Relaxed crystal structures

Pd12Ag6Tl (R-3), relaxed in r2SCAN:
{"group": "R-3", "cell": {"a": 12.311, "c": 6.917}, "sites": [["Pd", "18f", 0.0189, 0.1411, 0.6655], ["Pd", "18f", 0.0696, 0.5606, 0.6651], ["Ag", "18f", 0.035, 0.28, 0.3343], ["Tl", "3a", 0, 0, 0]]}

Pd12Tl4B (Cmmm), relaxed in r2SCAN:
{"group": "Cmmm", "cell": {"a": 5.833, "b": 16.044, "c": 5.839}, "sites": [["B", "2a", 0, 0, 0], ["Pd", "8o", 0.254, 0, 0.2538], ["Pd", "4i", 0, 0.1288, 0], ["Pd", "4j", 0, 0.374, 0.5], ["Pd", "8m", 0.25, 0.25, 0.2514], ["Tl", "4i", 0, 0.3705, 0], ["Tl", "4j", 0, 0.1289, 0.5]]}

Na3Pd12Ag (Im-3m), relaxed in r2SCAN:
{"group": "Im-3m", "cell": {"a": 7.932}, "sites": [["Ag", "2a", 0, 0, 0], ["Na", "6b", 0, 0.5, 0.5], ["Pd", "24h", 0, 0.2491, 0.2491]]}

Ca3Pd12Ag (Im-3m), relaxed in r2SCAN:
{"group": "Im-3m", "cell": {"a": 8.108}, "sites": [["Ag", "2a", 0, 0, 0], ["Ca", "6b", 0, 0.5, 0.5], ["Pd", "24h", 0, 0.246, 0.246]]}

CaPd6Ag (P4/mmm), relaxed in r2SCAN:
{"group": "P4/mmm", "cell": {"a": 4.017, "c": 16.103}, "sites": [["Pd", "2f", 0, 0.5, 0], ["Ca", "2g", 0, 0, 0.1296], ["Pd", "2h", 0.5, 0.5, 0.1296], ["Pd", "4i", 0, 0.5, 0.26], ["Ag", "2g", 0, 0, 0.3803], ["Pd", "2h", 0.5, 0.5, 0.3798], ["Pd", "2e", 0, 0.5, 0.5]]}

LaPd6Ag (P4/mmm), relaxed in r2SCAN:
{"group": "P4/mmm", "cell": {"a": 5.712, "c": 4.169}, "sites": [["La", "1a", 0, 0, 0], ["Ag", "1c", 0.5, 0.5, 0], ["Pd", "2f", 0, 0.5, 0], ["Pd", "4k", 0.259, 0.259, 0.5]]}

Ca3Pd12Ag (Pmmm), relaxed in r2SCAN:
{"group": "Pmmm", "cell": {"a": 11.466, "b": 5.702, "c": 4.076}, "sites": [["Ag", "1a", 0, 0, 0], ["Ca", "2k", 0.2482, 0.5, 0], ["Ca", "1b", 0.5, 0, 0], ["Pd", "1e", 0, 0.5, 0], ["Pd", "2i", 0.2431, 0, 0], ["Pd", "1f", 0.5, 0.5, 0], ["Pd", "4z", 0.1206, 0.243, 0.5], ["Pd", "4z", 0.3734, 0.2499, 0.5]]}

Ca3Pd15Ag2 (Cmmm), relaxed in r2SCAN:
{"group": "Cmmm", "cell": {"a": 28.615, "b": 5.692, "c": 4.027}, "sites": [["Ca", "2a", 0, 0, 0], ["Ca", "4g", 0.3984, 0, 0], ["Ag", "4g", 0.2015, 0, 0], ["Pd", "2b", 0.5, 0, 0], ["Pd", "4g", 0.1037, 0, 0], ["Pd", "4g", 0.298, 0, 0], ["Pd", "8q", 0.0511, 0.2499, 0.5], ["Pd", "8q", 0.1531, 0.2435, 0.5], ["Pd", "4f", 0.25, 0.25, 0.5]]}

Ca5Pd24Ag2Tl (Cmmm), relaxed in r2SCAN:
{"group": "Cmmm", "cell": {"a": 11.38, "b": 8.199, "c": 11.381}, "sites": [["Ag", "2a", 0, 0, 0], ["Ca", "2b", 0.5, 0, 0], ["Ag", "2c", 0.5, 0, 0.5], ["Tl", "2d", 0, 0, 0.5], ["Ca", "8o", 0.2505, 0, 0.25], ["Pd", "4g", 0.2459, 0, 0], ["Pd", "4h", 0.2502, 0, 0.5], ["Pd", "4k", 0, 0, 0.25], ["Pd", "4l", 0, 0.5, 0.2545], ["Pd", "16r", 0.1233, 0.2462, 0.1233], ["Pd", "16r", 0.3778, 0.2481, 0.3777]]}

Ca3Pd12Ag (Im-3m), relaxed in BEEF-vdW:
{"group": "Im-3m", "cell": {"a": 8.276}, "sites": [["Ag", "2a", 0, 0, 0], ["Ca", "6b", 0, 0.5, 0.5], ["Pd", "24h", 0, 0.2467, 0.2467]]}

CaPd6Ag (P4/mmm), relaxed in BEEF-vdW:
{"group": "P4/mmm", "cell": {"a": 5.749, "c": 4.175}, "sites": [["Ca", "1a", 0, 0, 0], ["Ag", "1c", 0.5, 0.5, 0], ["Pd", "2f", 0, 0.5, 0], ["Pd", "4k", 0.2549, 0.2549, 0.5]]}

Ca2Pd12AgTl (Cmme), relaxed in BEEF-vdW:
{"group": "Cmme", "cell": {"a": 11.685, "b": 8.207, "c": 11.726}, "sites": [["Ca", "4e", 0.25, 0.25, 0], ["Tl", "4f", 0.25, 0.25, 0.5], ["Ca", "4g", 0, 0.25, 0.2497], ["Ag", "4g", 0, 0.25, 0.7486], ["Pd", "4g", 0, 0.25, 0.9966], ["Pd", "4g", 0, 0.25, 0.5029], ["Pd", "8n", 0.2467, 0.25, 0.7481], ["Pd", "16o", 0.1233, 0.0039, 0.8729], ["Pd", "16o", 0.1258, 0.0017, 0.6246]]}

Ca5Pd24Ag3 (Cmm2), relaxed in r2SCAN:
{"group": "Cmm2", "cell": {"a": 11.414, "b": 8.045, "c": 11.457}, "sites": [["Ca", "4d", 0.251, 0, 0], ["Ag", "4d", 0.2532, 0, 0.5028], ["Ca", "2a", 0, 0, 0.2518], ["Ca", "2b", 0, 0.5, 0.2528], ["Ag", "2a", 0, 0, 0.747], ["Ca", "2b", 0, 0.5, 0.7492], ["Pd", "2a", 0, 0, 0.9953], ["Pd", "2b", 0, 0.5, -0.0007], ["Pd", "2a", 0, 0, 0.5035], ["Pd", "2b", 0, 0.5, 0.5017], ["Pd", "4d", 0.2503, 0, 0.2582], ["Pd", "4d", 0.2476, 0, 0.7451], ["Pd", "8f", 0.1251, 0.2492, 0.1266], ["Pd", "8f", 0.1282, 0.248, 0.3814], ["Pd", "8f", 0.1263, 0.2461, 0.6238], ["Pd", "8f", 0.1233, 0.2449, 0.8713]]}
